Relaxed structures from a DFT study of interstitial H in amorphous In-Ga-Zn oxide (In:Ga:Zn = 2:1:2)

They can include metastable forms and reference structures, such as a clean host or a free molecule. Learned potentials proposed many of the starting structures, and made any amorphous part.

A periodic cell (Ga14HIn28O91Zn28, charge -1), relaxed in r2SCAN:
162
Lattice="12.618 0 0 0 12.618 0 0 0 12.618" pbc="T T T"
O 8.594 6.726 0.019
O 3.983 10.494 0.005
Zn 5.9 4.336 0.096
In 1.636 9.378 0.174
Ga 6.858 7.253 0.319
H 12.202 2.142 0.418
O 4.479 3.156 0.646
O 7.668 3.651 0.744
In 10.667 7.917 0.708
O 9.48 9.824 0.716
In 9.451 4.884 0.778
O 11.367 5.856 0.765
O 2.984 7.896 0.872
O 12.42 12.269 0.928
O 5.646 6.021 1.093
Zn 5.318 1.572 1.237
O 12.346 9.216 1.246
O 6.503 8.752 1.307
O 1.366 5.045 1.384
O 7.15 11.588 1.405
Ga 8.304 0.471 1.464
In 10.947 11.079 1.642
Zn 2.918 3.603 1.689
Ga 7.874 9.909 1.668
O 1.991 1.889 1.753
In 4.271 9.374 1.816
Zn 12.271 1.467 2.007
O 2.23 10.463 2.096
O 7.045 1.548 2.275
Zn 12.287 4.736 2.322
Zn 2.437 6.525 2.292
O 9.755 0.056 2.478
O 11.298 3.093 2.512
O 4.454 0.479 2.597
Ga 7.601 3.327 2.715
O 8.75 4.952 2.738
O 10.222 7.651 2.725
In 2.264 12.595 2.681
Zn 5.975 11.917 2.996
O 3.455 4.884 3.095
Zn 5.358 5.627 3.17
In 0.722 9.396 3.183
O 4.09 7.701 3.266
O 8.491 9.789 3.397
O 0.382 0.423 3.51
O 5.215 10.183 3.483
O 1.204 7.392 3.596
O 11.486 10.442 3.618
Ga 9.69 6.178 3.667
O 6.213 3.908 3.801
O 11.297 5.368 4.076
Zn 8.919 0.641 4.189
O 8.659 2.605 4.23
Zn 10.6 3.282 4.239
Zn 4.436 1.405 4.313
O 6.373 6.83 4.341
Ga 5.458 8.498 4.39
In 10.2 8.942 4.376
O 7.28 12.108 4.544
O 3.05 12.519 4.73
Ga 2.895 4.354 4.785
Zn 2.94 7.476 4.922
O 1.272 10.276 4.994
Ga 7.807 10.399 4.985
In 12.043 12.033 5.01
O 1.093 4.479 5.103
In 0.099 6.423 5.224
O 9.202 7.078 5.229
O 3.218 2.626 5.318
O 10.158 0.288 5.601
In 7.082 3.192 5.653
O 3.682 5.743 5.73
O 6.758 9.119 5.653
In 3.244 10.692 5.717
O 5.635 1.626 5.806
Ga 7.484 6.725 5.808
O 4.141 8.787 5.781
O 11.575 8.241 5.858
Zn 2.077 1.012 5.951
O 9.339 10.026 6.028
O 10.99 3.295 6.131
Zn 6.251 12.472 6.201
O 0.247 0.949 6.43
O 8.128 4.958 6.42
O 1.586 7.429 6.366
In 0.612 9.288 6.809
In 0.477 3.514 6.884
O 4.916 11.247 6.875
Zn 10.043 1.833 6.955
In 10.144 5.092 7.029
Zn 5.097 5.692 7.003
O 11.853 11.004 6.961
Zn 9.534 11.677 7.101
O 12.227 5.518 7.2
Zn 5.498 9.243 7.172
O 8.141 2.209 7.343
O 6.43 7.061 7.269
In 4.233 2.572 7.393
O 5.841 3.946 7.438
Zn 2.494 6.062 7.45
O 7.594 11.971 7.518
In 10.263 8.78 7.62
O 2.213 10.349 7.585
O 2.908 0.959 7.762
O 2.571 4.044 7.802
Ga 12.251 12.59 7.9
O 10.465 0.375 8.337
O 10.194 6.818 8.347
Zn 4.36 12.32 8.375
Ga 7.438 0.999 8.595
O 5.589 1.197 8.718
O 0.085 2.562 8.671
In 7.709 4.067 8.672
O 12.242 8.546 8.678
O 9.861 3.986 8.784
O 4.233 6.28 8.765
Ga 12.231 6.6 8.756
O 5.951 9.209 9.028
O 9.222 9.845 8.996
O 1.458 6.425 9.069
Zn 7.459 10.603 9.057
O 0.713 12.365 9.35
In 6.097 7.084 9.413
In 1.76 1.662 9.539
In 2.13 10.646 9.575
O 7.742 5.888 9.724
O 3.539 2.608 9.889
In 3.469 4.654 9.876
O 8.156 12.545 9.929
O 7.474 2.509 10.062
O 3.98 11.507 10.07
Ga 9.949 0.149 10.208
In 11.439 3.395 10.209
O 11.722 5.652 10.312
Ga 2.191 7.377 10.417
O 3.12 8.901 10.367
In 9.65 6.219 10.451
Zn 12.05 9.02 10.606
In 5.428 2.268 10.663
O 5.425 4.389 10.808
O 11.146 1.382 10.859
In 5.094 9.728 10.956
O 10.689 11.276 11.012
Zn 9.256 9.874 11.076
O 0.802 3.601 11.239
O 10.399 8.182 11.217
O 0.782 10.391 11.184
O 7.185 10.362 11.16
O 2.797 5.894 11.422
O 1.938 0.703 11.528
O 9.792 4.108 11.505
O 5.666 7.616 11.47
In 12.51 12.372 11.488
O 0.74 7.687 11.59
Zn 8.523 2.628 11.723
Zn 7.118 12.215 11.713
Zn 3.663 12.36 11.86
O 5.439 0.664 12.02
In 0.524 5.539 12.068
O 8.582 0.818 12.342
Zn 4.178 6.66 12.518
Zn 1.187 2.236 12.607

A periodic cell (Ga14HIn28O91Zn28, charge -1), relaxed in HSE06:
162
Lattice="12.618 0 0 0 12.618 0 0 0 12.618" pbc="T T T"
O 8.574 6.733 0.002
Zn 5.885 4.328 0.12
In 1.603 9.37 0.191
Ga 6.844 7.26 0.298
H 12.175 2.044 0.404
O 4.484 3.168 0.718
In 10.667 7.92 0.707
O 9.492 9.828 0.717
O 7.669 3.66 0.751
In 9.417 4.921 0.751
O 11.346 5.86 0.766
O 2.976 7.911 0.856
O 12.405 12.207 0.912
O 5.635 6.036 1.075
Zn 5.326 1.57 1.247
O 6.512 8.761 1.275
O 12.351 9.187 1.266
O 1.364 5.071 1.391
O 7.163 11.589 1.396
Ga 8.311 0.468 1.458
Zn 2.898 3.601 1.718
Ga 7.878 9.908 1.655
In 10.94 11.066 1.667
O 1.988 1.869 1.76
In 4.263 9.376 1.794
Zn 12.29 1.441 2.025
O 2.228 10.464 2.093
O 7.069 1.552 2.278
Zn 12.28 4.731 2.318
Zn 2.434 6.54 2.305
O 9.75 0.042 2.473
O 4.459 0.477 2.615
O 11.372 3.068 2.573
Ga 7.627 3.326 2.721
O 8.802 4.925 2.728
O 10.216 7.652 2.714
In 2.277 12.589 2.698
Zn 5.983 11.907 2.983
O 3.443 4.885 3.126
Zn 5.355 5.614 3.168
In 0.729 9.404 3.19
O 4.067 7.717 3.254
O 8.501 9.789 3.38
O 5.242 10.164 3.429
O 0.392 0.357 3.506
O 1.2 7.409 3.614
O 11.486 10.418 3.624
Ga 9.706 6.176 3.654
O 6.256 3.922 3.812
O 11.308 5.383 4.088
Zn 8.919 0.633 4.181
O 8.678 2.602 4.244
Zn 4.431 1.406 4.329
Zn 10.623 3.29 4.267
O 6.346 6.836 4.34
Ga 5.438 8.506 4.372
In 10.192 8.929 4.371
O 7.277 12.095 4.545
O 3.045 12.52 4.745
Ga 2.896 4.372 4.817
Zn 2.937 7.488 4.929
O 1.264 10.269 5.004
Ga 7.804 10.383 4.959
In 12.045 12.005 5.014
O 1.104 4.499 5.161
In 0.097 6.434 5.231
O 9.178 7.088 5.187
O 3.22 2.638 5.33
O 10.166 0.267 5.586
O 6.735 9.13 5.629
In 7.11 3.192 5.657
O 3.688 5.76 5.749
O 5.65 1.64 5.806
Ga 7.479 6.722 5.785
O 4.123 8.824 5.759
In 3.211 10.71 5.753
O 11.562 8.232 5.854
Zn 2.066 1.031 5.956
O 9.322 10.008 6.016
O 11.014 3.305 6.17
Zn 6.25 12.473 6.196
O 0.247 0.869 6.441
O 8.146 4.963 6.408
O 1.577 7.433 6.37
In 0.602 9.27 6.806
Zn 10.07 1.809 6.933
In 0.491 3.588 6.944
O 4.897 11.264 6.874
Zn 5.115 5.685 7.011
O 11.826 10.947 6.955
In 10.14 5.085 7.056
Zn 9.513 11.67 7.079
O 12.209 5.544 7.208
Zn 5.493 9.265 7.15
O 6.444 7.062 7.254
O 8.167 2.219 7.351
In 4.248 2.582 7.372
O 5.861 3.938 7.438
Zn 2.521 6.093 7.469
O 7.585 11.987 7.524
In 10.266 8.786 7.611
O 2.175 10.354 7.596
O 2.921 0.988 7.762
O 2.62 4.061 7.819
Ga 12.254 12.51 7.895
O 10.482 0.35 8.313
O 10.18 6.833 8.334
Zn 4.359 12.337 8.379
Ga 7.443 1.016 8.594
O 5.59 1.214 8.711
O 0.13 2.613 8.698
In 7.711 4.068 8.681
O 12.228 8.548 8.677
O 9.853 4.028 8.823
O 4.264 6.273 8.772
Ga 12.227 6.616 8.762
O 5.942 9.214 9.011
O 9.212 9.835 8.979
O 1.453 6.451 9.061
Zn 7.46 10.611 9.056
O 0.716 12.345 9.344
In 6.112 7.11 9.388
In 1.767 1.629 9.524
In 2.13 10.627 9.586
O 7.734 5.895 9.712
O 3.504 2.608 9.948
In 3.504 4.65 9.877
O 8.174 12.57 9.92
O 7.461 2.518 10.057
O 3.967 11.501 10.058
Ga 9.969 0.14 10.169
In 11.444 3.4 10.237
O 11.713 5.67 10.307
O 3.123 8.89 10.345
In 9.65 6.209 10.418
Ga 2.186 7.373 10.422
In 5.417 2.26 10.645
Zn 12.042 9.021 10.605
O 11.155 1.371 10.825
O 5.421 4.355 10.828
In 5.089 9.727 10.943
O 10.704 11.268 10.967
Zn 9.264 9.873 11.055
O 7.168 10.383 11.133
O 10.394 8.174 11.224
O 0.792 10.379 11.191
O 0.728 3.63 11.309
O 2.803 5.888 11.4
O 5.668 7.626 11.443
O 1.917 0.691 11.514
O 9.79 4.113 11.511
In 12.502 12.364 11.492
O 0.739 7.68 11.593
Zn 8.512 2.636 11.723
Zn 7.123 12.232 11.704
Zn 3.661 12.355 11.847
O 5.429 0.682 12.012
In 0.505 5.556 12.088
O 8.575 0.829 12.345
Zn 4.173 6.681 12.494
Zn 1.165 2.217 12.608
O 4.002 10.492 12.61

A periodic cell (Ga14HIn28O91Zn28, charge -1), relaxed in r2SCAN:
162
Lattice="12.618 0 0 0 12.618 0 0 0 12.618" pbc="T T T"
In 1.594 9.365 0.12
Zn 5.892 4.246 0.28
Ga 6.826 7.237 0.308
In 9.436 4.873 0.744
In 10.634 7.965 0.682
O 9.472 9.877 0.679
O 7.713 3.566 0.767
O 11.306 5.911 0.774
O 12.325 12.534 0.842
O 2.946 7.957 0.88
O 5.615 6.029 1.105
Zn 5.348 1.515 1.18
O 12.303 9.318 1.19
O 4.621 3.229 1.253
O 6.484 8.756 1.269
Ga 8.285 0.448 1.439
O 1.35 5.139 1.41
O 7.12 11.57 1.352
O 1.813 1.91 1.624
Ga 7.864 9.904 1.637
In 10.978 11.16 1.572
Zn 2.83 3.666 1.761
In 4.232 9.429 1.807
Zn 12.412 1.557 2.018
O 2.187 10.499 2.029
O 7.029 1.475 2.306
Zn 12.294 4.813 2.341
Zn 2.423 6.58 2.345
O 9.728 0.031 2.449
O 11.36 3.105 2.358
O 4.423 0.408 2.494
In 2.287 12.604 2.627
Ga 7.605 3.271 2.703
O 8.739 4.936 2.71
O 10.196 7.666 2.695
Zn 5.983 11.903 2.975
In 0.711 9.415 3.147
O 3.392 4.956 3.17
Zn 5.32 5.496 3.17
O 3.968 7.776 3.273
O 8.463 9.77 3.366
O 0.447 0.423 3.517
O 5.225 10.17 3.474
Ga 9.633 6.196 3.631
O 1.105 7.42 3.58
O 11.478 10.47 3.558
O 6.248 3.862 3.817
O 11.227 5.359 4.039
Zn 10.596 3.285 4.104
Zn 8.917 0.599 4.167
Zn 4.481 1.409 4.186
O 8.697 2.571 4.176
O 6.29 6.777 4.301
In 10.198 8.959 4.328
Ga 5.407 8.457 4.353
O 7.282 12.064 4.524
O 3.092 12.474 4.659
Ga 2.816 4.342 4.839
O 0.994 4.453 4.96
Zn 2.918 7.438 4.976
O 1.254 10.272 4.972
Ga 7.769 10.342 4.964
In 12.072 12.01 4.972
O 3.208 2.569 5.126
In 0.068 6.396 5.195
O 9.14 7.083 5.192
O 10.194 0.269 5.552
In 7.098 3.153 5.629
O 6.762 9.014 5.616
O 5.624 1.592 5.734
In 3.244 10.675 5.679
Zn 2.072 1.009 5.797
O 3.648 5.717 5.785
Ga 7.416 6.734 5.771
O 11.546 8.225 5.821
O 4.125 8.765 5.772
O 10.974 3.272 6.023
O 9.323 9.994 5.992
Zn 6.255 12.459 6.175
O 0.266 0.991 6.419
O 8.108 4.949 6.407
O 1.555 7.36 6.383
In 0.396 3.435 6.799
In 0.603 9.24 6.778
O 4.958 11.171 6.807
Zn 10.06 1.828 6.901
O 11.862 10.992 6.907
In 10.134 5.072 6.961
Zn 9.567 11.655 7.021
Zn 5.057 5.588 7.052
Zn 5.49 9.174 7.14
O 12.196 5.493 7.167
O 6.346 7.008 7.249
O 8.156 2.136 7.254
In 4.199 2.545 7.268
O 2.414 3.868 7.421
O 5.855 3.858 7.406
Zn 2.422 5.875 7.487
O 2.21 10.305 7.542
O 7.632 11.902 7.456
O 2.954 0.844 7.614
In 10.224 8.727 7.571
Ga 12.258 12.564 7.842
O 10.482 0.353 8.293
O 10.15 6.777 8.315
Zn 4.389 12.231 8.294
Ga 7.516 0.919 8.53
O 5.663 1.048 8.633
In 7.755 4.025 8.601
O 0.132 2.616 8.733
O 9.889 3.868 8.667
Ga 12.189 6.578 8.737
O 12.205 8.537 8.652
O 4.246 6.039 8.879
O 5.939 9.157 9.001
O 9.2 9.769 8.979
Zn 7.454 10.553 9.001
O 1.415 6.362 9.064
In 1.854 1.611 9.307
O 0.735 12.352 9.275
In 6.074 7.039 9.392
O 3.665 2.659 9.503
In 2.136 10.614 9.525
O 7.715 5.832 9.685
O 8.196 12.465 9.893
O 7.533 2.435 9.954
O 3.995 11.466 10.009
Ga 9.989 0.061 10.152
In 11.37 3.37 10.207
In 3.616 4.576 10.267
O 11.663 5.661 10.291
O 3.096 8.866 10.319
In 9.604 6.252 10.447
Ga 2.119 7.367 10.384
In 5.491 2.137 10.467
Zn 11.945 9.183 10.541
O 11.099 1.333 10.864
In 5.079 9.681 10.923
O 10.78 11.177 10.921
O 5.528 4.162 11.014
Zn 9.203 9.855 11.057
O 7.16 10.332 11.122
O 10.361 8.196 11.197
O 0.816 10.46 11.165
O 2.015 0.75 11.365
O 9.691 4.131 11.439
O 5.631 7.575 11.45
In 12.576 12.455 11.411
O 2.737 5.985 11.489
O 0.666 7.731 11.545
O 0.312 3.556 11.633
Zn 8.49 2.604 11.679
Zn 7.115 12.173 11.689
Zn 3.678 12.315 11.788
H 2.978 3.471 11.9
O 5.418 0.681 11.969
In 0.419 5.582 12.101
O 8.53 0.799 12.314
Zn 1.754 2.468 12.335
Zn 4.139 6.715 12.593
O 8.556 6.717 12.607
O 3.998 10.5 12.58

A periodic cell (Ga14HIn28O91Zn28, charge -1), relaxed in HSE06:
162
Lattice="12.618 0 0 0 12.618 0 0 0 12.618" pbc="T T T"
In 1.549 9.336 0.126
Zn 5.878 4.246 0.304
Ga 6.819 7.237 0.294
In 9.408 4.9 0.729
In 10.639 7.968 0.675
O 9.491 9.881 0.679
O 7.71 3.578 0.778
O 11.289 5.913 0.767
O 12.287 12.52 0.819
O 2.934 7.971 0.868
O 5.603 6.042 1.09
Zn 5.355 1.516 1.199
O 6.508 8.757 1.241
O 12.3 9.307 1.206
O 4.631 3.229 1.301
O 7.14 11.57 1.344
Ga 8.296 0.446 1.435
O 1.344 5.147 1.406
O 1.828 1.882 1.628
Ga 7.875 9.901 1.626
In 10.979 11.152 1.593
Zn 2.828 3.658 1.782
In 4.215 9.431 1.789
Zn 12.431 1.526 2.025
O 2.182 10.502 2.017
O 7.055 1.478 2.309
Zn 12.285 4.801 2.331
O 9.727 0.017 2.449
O 11.405 3.078 2.403
Zn 2.409 6.582 2.356
O 4.433 0.406 2.521
Ga 7.623 3.27 2.713
O 8.782 4.912 2.707
O 10.189 7.667 2.681
In 2.308 12.591 2.65
Zn 5.995 11.885 2.96
O 3.373 4.953 3.199
Zn 5.306 5.479 3.179
In 0.724 9.422 3.155
O 3.944 7.79 3.264
O 8.478 9.775 3.353
O 5.248 10.145 3.422
O 0.454 0.363 3.504
Ga 9.644 6.198 3.62
O 1.093 7.432 3.588
O 11.486 10.453 3.563
O 6.283 3.873 3.832
O 11.233 5.371 4.043
Zn 10.602 3.297 4.121
Zn 8.907 0.589 4.159
Zn 4.484 1.413 4.207
O 8.704 2.566 4.196
O 6.261 6.778 4.304
Ga 5.389 8.462 4.337
In 10.196 8.951 4.318
O 7.275 12.047 4.53
O 3.089 12.465 4.678
Ga 2.808 4.35 4.876
Ga 7.771 10.325 4.943
O 0.99 4.464 4.994
Zn 2.912 7.45 4.982
O 1.26 10.255 4.979
In 12.067 12 4.97
O 3.213 2.577 5.136
In 0.061 6.4 5.198
O 9.114 7.092 5.157
O 10.193 0.246 5.54
In 7.11 3.153 5.64
O 6.747 9.017 5.595
In 3.22 10.683 5.719
Zn 2.079 1.024 5.808
O 5.634 1.6 5.75
O 3.645 5.734 5.8
Ga 7.407 6.732 5.754
O 11.528 8.219 5.817
O 4.115 8.791 5.755
O 9.315 9.976 5.981
O 10.981 3.276 6.051
Zn 6.255 12.454 6.178
O 0.27 0.974 6.418
O 8.12 4.95 6.409
O 1.535 7.366 6.378
In 0.394 3.465 6.825
In 0.587 9.232 6.772
O 4.944 11.179 6.817
Zn 10.064 1.797 6.867
O 11.869 10.981 6.886
In 10.131 5.054 6.994
Zn 9.56 11.635 7.021
Zn 5.062 5.59 7.058
Zn 5.49 9.179 7.125
O 12.18 5.504 7.173
O 6.355 7.008 7.241
O 8.17 2.146 7.268
In 4.2 2.558 7.276
O 2.424 3.877 7.394
O 5.861 3.855 7.404
Zn 2.419 5.889 7.491
O 7.629 11.917 7.468
O 2.961 0.866 7.626
In 10.212 8.708 7.554
O 2.177 10.298 7.556
Ga 12.276 12.535 7.829
O 10.506 0.338 8.27
O 10.137 6.779 8.311
Zn 4.39 12.247 8.304
Ga 7.518 0.934 8.538
O 5.667 1.055 8.65
In 7.753 4.028 8.606
O 12.181 8.539 8.641
O 9.879 3.897 8.71
Ga 12.184 6.587 8.741
O 0.161 2.649 8.75
O 4.265 6.029 8.887
O 9.21 9.783 8.944
O 5.935 9.149 8.994
Zn 7.457 10.556 8.996
O 1.408 6.393 9.055
In 1.853 1.605 9.31
O 0.744 12.344 9.267
In 6.08 7.045 9.379
O 3.652 2.675 9.507
In 2.141 10.599 9.535
O 7.712 5.836 9.676
O 8.226 12.496 9.891
O 7.513 2.454 9.956
O 3.987 11.454 10.004
Ga 10.02 0.054 10.115
In 11.376 3.369 10.222
In 3.632 4.581 10.278
O 11.658 5.665 10.288
O 3.092 8.859 10.321
In 9.605 6.237 10.433
Ga 2.107 7.366 10.393
In 5.479 2.145 10.466
Zn 11.903 9.227 10.511
O 11.127 1.316 10.836
In 5.083 9.677 10.914
O 10.802 11.16 10.874
O 5.514 4.146 11.039
Zn 9.197 9.855 11.038
O 7.16 10.355 11.089
O 10.348 8.191 11.197
O 0.826 10.452 11.169
O 2.008 0.748 11.352
O 5.637 7.584 11.431
In 12.584 12.443 11.406
O 9.699 4.129 11.452
O 2.738 5.981 11.475
O 0.301 3.566 11.646
O 0.657 7.714 11.553
Zn 8.474 2.617 11.682
Zn 7.126 12.193 11.682
Zn 3.691 12.308 11.78
H 2.985 3.477 11.93
O 5.415 0.702 11.967
In 0.405 5.582 12.11
O 8.532 0.814 12.32
Zn 1.745 2.462 12.336
Zn 4.134 6.74 12.573
O 8.541 6.711 12.586
O 4.049 10.504 12.575

A periodic cell (Ga14HIn28O91Zn28, charge -1), relaxed in r2SCAN:
162
Lattice="12.618 0 0 0 12.618 0 0 0 12.618" pbc="T T T"
Zn 1.137 2.506 0.048
O 4.186 10.177 0.037
Zn 5.892 4.295 0.061
In 1.799 9.435 0.183
Ga 6.833 7.236 0.264
O 2.434 12.203 0.447
O 4.449 3.146 0.668
O 7.653 3.639 0.727
In 9.368 4.961 0.668
O 9.544 9.901 0.726
O 11.287 5.939 0.781
In 10.756 8.065 0.754
O 3.015 7.792 0.868
O 5.647 5.987 1.055
O 12.508 9.203 1.246
Zn 5.373 1.607 1.253
O 6.588 8.689 1.328
O 1.323 5.121 1.364
O 7.151 11.548 1.432
Ga 8.281 0.446 1.492
In 11.126 11.372 1.593
Zn 2.905 3.698 1.654
Ga 7.945 9.889 1.67
O 1.765 2.094 1.801
In 4.388 9.177 1.86
O 2.389 10.211 2.242
O 7.051 1.557 2.303
Zn 12.247 4.92 2.316
Zn 2.426 6.524 2.282
O 9.729 0.092 2.517
O 11.402 3.159 2.5
In 2.41 12.406 2.539
O 4.487 0.476 2.581
Zn 0.007 1.814 2.631
Ga 7.602 3.355 2.681
O 8.799 4.955 2.68
O 10.226 7.69 2.727
Zn 5.98 11.862 3.001
O 3.44 4.881 3.101
O 0.385 0.077 3.195
Zn 5.354 5.669 3.162
In 0.724 9.341 3.198
O 4.177 7.577 3.308
O 8.443 9.731 3.432
O 5.263 10.126 3.507
O 11.47 10.428 3.532
Ga 9.675 6.213 3.632
O 1.234 7.348 3.64
O 6.224 3.941 3.782
O 11.288 5.403 4.055
Zn 8.924 0.683 4.204
O 8.67 2.653 4.199
Zn 10.55 3.352 4.209
Zn 4.414 1.385 4.282
O 6.448 6.83 4.34
Ga 5.502 8.472 4.445
In 10.196 8.976 4.376
O 7.279 12.117 4.553
O 3.022 12.495 4.674
Ga 2.878 4.341 4.773
Zn 2.951 7.438 4.929
O 1.204 10.294 5.018
Ga 7.775 10.394 4.991
In 12.073 11.933 4.954
O 1.083 4.464 5.118
In 0.093 6.431 5.243
O 9.231 7.046 5.243
O 3.191 2.602 5.288
O 10.259 0.329 5.504
In 7.083 3.184 5.622
O 3.664 5.706 5.747
O 6.746 9.137 5.725
In 3.2 10.682 5.708
O 5.617 1.62 5.768
Ga 7.514 6.685 5.822
O 11.582 8.249 5.838
O 4.117 8.787 5.767
Zn 2.108 0.968 5.972
O 9.326 10.065 6.03
O 11.026 3.333 6.081
Zn 6.21 12.457 6.184
O 0.269 0.826 6.339
O 8.13 4.924 6.416
O 1.599 7.418 6.385
In 0.624 9.261 6.843
In 0.471 3.561 6.914
O 4.856 11.277 6.885
Zn 9.475 11.844 6.899
In 10.14 5.144 6.989
Zn 5.095 5.648 6.993
O 11.782 10.903 6.952
Zn 10.072 2.061 7.178
O 12.222 5.541 7.199
O 6.411 7.02 7.235
Zn 5.432 9.284 7.173
O 8.086 2.147 7.296
In 4.249 2.546 7.306
O 5.845 3.912 7.423
Zn 2.516 6.064 7.483
O 7.572 11.947 7.487
In 10.271 8.862 7.621
O 2.231 10.327 7.61
O 2.907 0.984 7.781
Ga 12.242 12.483 7.822
O 2.634 3.995 7.85
O 10.476 0.405 8.235
O 10.181 6.839 8.297
Zn 4.299 12.289 8.432
Ga 7.383 0.976 8.585
O 9.876 3.769 8.596
O 5.521 1.194 8.707
O 0.061 2.631 8.692
In 7.714 4.01 8.669
O 12.229 8.567 8.69
O 4.229 6.245 8.762
Ga 12.196 6.631 8.754
O 5.929 9.18 8.991
Zn 7.482 10.569 9.02
O 1.42 6.401 9.059
O 9.025 9.472 9.092
O 0.709 12.306 9.244
In 6.123 7.049 9.349
In 1.658 1.579 9.529
O 7.768 5.852 9.649
In 2.084 10.672 9.62
In 3.489 4.575 9.858
O 8.136 12.484 9.875
Ga 9.938 0.133 10.045
O 7.452 2.437 10.035
O 3.332 2.538 10.245
In 11.324 3.424 10.207
O 3.944 11.527 10.167
O 11.614 5.71 10.278
O 3.089 8.897 10.346
In 9.598 6.423 10.435
Ga 2.196 7.346 10.391
In 5.362 2.194 10.649
Zn 12.075 9.117 10.614
O 10.683 11.192 10.686
O 5.435 4.303 10.762
O 10.885 1.433 10.896
In 5.117 9.612 10.89
Zn 9.224 9.847 11.101
O 7.177 10.318 11.154
O 10.466 8.239 11.272
O 0.777 10.454 11.265
O 9.672 4.145 11.416
O 2.774 5.833 11.372
O 5.661 7.528 11.406
O 1.155 0.996 11.51
O 0.378 3.726 11.509
O 0.769 7.733 11.561
Zn 8.59 2.535 11.672
Zn 7.202 12.153 11.708
In 12.177 12.293 11.772
O 5.573 0.662 12.061
In 0.407 5.699 12.081
Zn 4.075 12.068 12.113
O 8.573 0.768 12.374
H 1.935 0.246 12.486
Zn 4.16 6.581 12.47
O 8.551 6.757 12.494

A periodic cell (Ga14HIn28O91Zn28, charge -1), relaxed in HSE06:
162
Lattice="12.618 0 0 0 12.618 0 0 0 12.618" pbc="T T T"
Zn 1.136 2.493 0.022
O 4.189 10.16 0.016
Zn 5.877 4.288 0.08
Ga 6.827 7.235 0.242
In 1.78 9.402 0.185
O 2.465 12.239 0.472
O 4.45 3.149 0.708
O 7.652 3.651 0.736
In 9.354 4.973 0.663
O 9.551 9.896 0.733
O 11.271 5.94 0.781
In 10.764 8.066 0.759
O 3.013 7.792 0.855
O 5.639 6 1.035
Zn 5.364 1.595 1.258
O 6.6 8.691 1.294
O 12.52 9.163 1.25
O 1.314 5.143 1.365
O 7.163 11.549 1.425
Ga 8.279 0.449 1.482
In 11.108 11.366 1.593
Zn 2.897 3.703 1.679
Ga 7.945 9.887 1.665
O 1.756 2.114 1.781
In 4.388 9.168 1.836
O 2.382 10.205 2.222
O 7.061 1.564 2.295
Zn 12.236 4.904 2.313
Zn 2.418 6.535 2.29
O 9.726 0.088 2.497
O 4.489 0.468 2.602
Zn 0.039 1.8 2.643
O 11.43 3.143 2.553
In 2.424 12.379 2.555
Ga 7.616 3.354 2.689
O 8.831 4.942 2.676
O 10.225 7.692 2.722
Zn 5.991 11.854 2.994
O 3.427 4.886 3.126
O 0.421 0.064 3.213
Zn 5.347 5.668 3.164
In 0.731 9.343 3.194
O 4.165 7.587 3.294
O 8.455 9.733 3.422
O 5.288 10.104 3.452
O 11.48 10.417 3.518
Ga 9.689 6.212 3.626
O 1.232 7.363 3.654
O 6.253 3.953 3.793
O 11.299 5.415 4.063
Zn 8.935 0.671 4.194
O 8.674 2.643 4.209
Zn 10.556 3.351 4.243
Zn 4.408 1.38 4.299
O 6.425 6.838 4.342
Ga 5.487 8.481 4.43
In 10.197 8.976 4.367
O 7.277 12.103 4.559
O 3.023 12.484 4.688
Ga 2.876 4.355 4.799
Zn 2.948 7.448 4.932
In 12.081 11.914 4.947
O 1.197 10.282 5.019
Ga 7.78 10.382 4.978
O 1.089 4.481 5.166
In 0.09 6.44 5.246
O 9.214 7.053 5.215
O 3.193 2.612 5.295
O 10.272 0.279 5.475
In 7.098 3.179 5.624
O 4.102 8.819 5.744
O 6.725 9.151 5.707
In 3.169 10.693 5.745
O 5.625 1.627 5.773
O 3.666 5.72 5.758
Ga 7.512 6.677 5.803
O 11.57 8.244 5.831
Zn 2.105 0.983 5.973
O 9.319 10.046 6.023
O 11.034 3.344 6.119
Zn 6.211 12.455 6.187
O 0.276 0.769 6.333
O 8.142 4.923 6.406
O 1.586 7.422 6.385
In 0.61 9.248 6.839
O 4.839 11.288 6.89
Zn 9.474 11.842 6.888
In 0.472 3.62 6.959
In 10.129 5.143 7.019
Zn 5.105 5.641 6.997
O 11.771 10.871 6.953
Zn 10.087 2.089 7.245
O 12.197 5.565 7.202
O 6.425 7.011 7.223
Zn 5.427 9.306 7.158
O 8.093 2.157 7.311
In 4.255 2.553 7.3
O 5.855 3.905 7.417
Zn 2.529 6.088 7.491
O 7.572 11.959 7.495
In 10.269 8.859 7.611
O 2.203 10.311 7.62
O 2.913 1.008 7.779
Ga 12.249 12.443 7.811
O 2.656 4.007 7.855
O 10.496 0.398 8.228
O 10.163 6.847 8.3
Zn 4.291 12.307 8.435
Ga 7.384 0.985 8.589
O 9.871 3.771 8.619
O 5.523 1.2 8.71
O 0.08 2.664 8.709
In 7.707 4.007 8.673
O 12.214 8.562 8.689
O 4.248 6.234 8.763
Ga 12.186 6.639 8.763
O 5.927 9.17 8.977
Zn 7.488 10.572 9.02
O 1.409 6.409 9.05
O 9.053 9.508 9.076
O 0.734 12.297 9.221
In 6.131 7.055 9.327
In 1.651 1.568 9.525
O 7.765 5.851 9.634
In 2.084 10.659 9.625
In 3.498 4.571 9.856
O 8.163 12.513 9.87
Ga 9.963 0.135 10.04
O 7.429 2.45 10.036
O 3.313 2.538 10.243
In 11.321 3.42 10.233
O 3.936 11.511 10.153
O 11.597 5.713 10.277
O 3.084 8.883 10.331
In 9.591 6.417 10.435
Ga 2.186 7.338 10.387
In 5.34 2.189 10.64
Zn 12.065 9.113 10.613
O 10.7 11.201 10.698
O 5.413 4.278 10.778
O 10.917 1.423 10.89
In 5.113 9.603 10.87
Zn 9.234 9.854 11.087
O 7.163 10.342 11.12
O 10.456 8.232 11.284
O 0.788 10.439 11.271
O 9.674 4.139 11.431
O 2.777 5.83 11.35
O 5.668 7.532 11.378
O 1.154 0.974 11.501
O 0.351 3.741 11.53
O 0.763 7.715 11.555
Zn 8.547 2.557 11.684
Zn 7.203 12.175 11.688
In 12.184 12.283 11.796
O 5.559 0.669 12.048
In 0.39 5.701 12.095
Zn 4.072 12.049 12.096
O 8.571 0.783 12.37
Zn 4.159 6.595 12.442
H 1.952 0.261 12.518
O 8.533 6.737 12.466
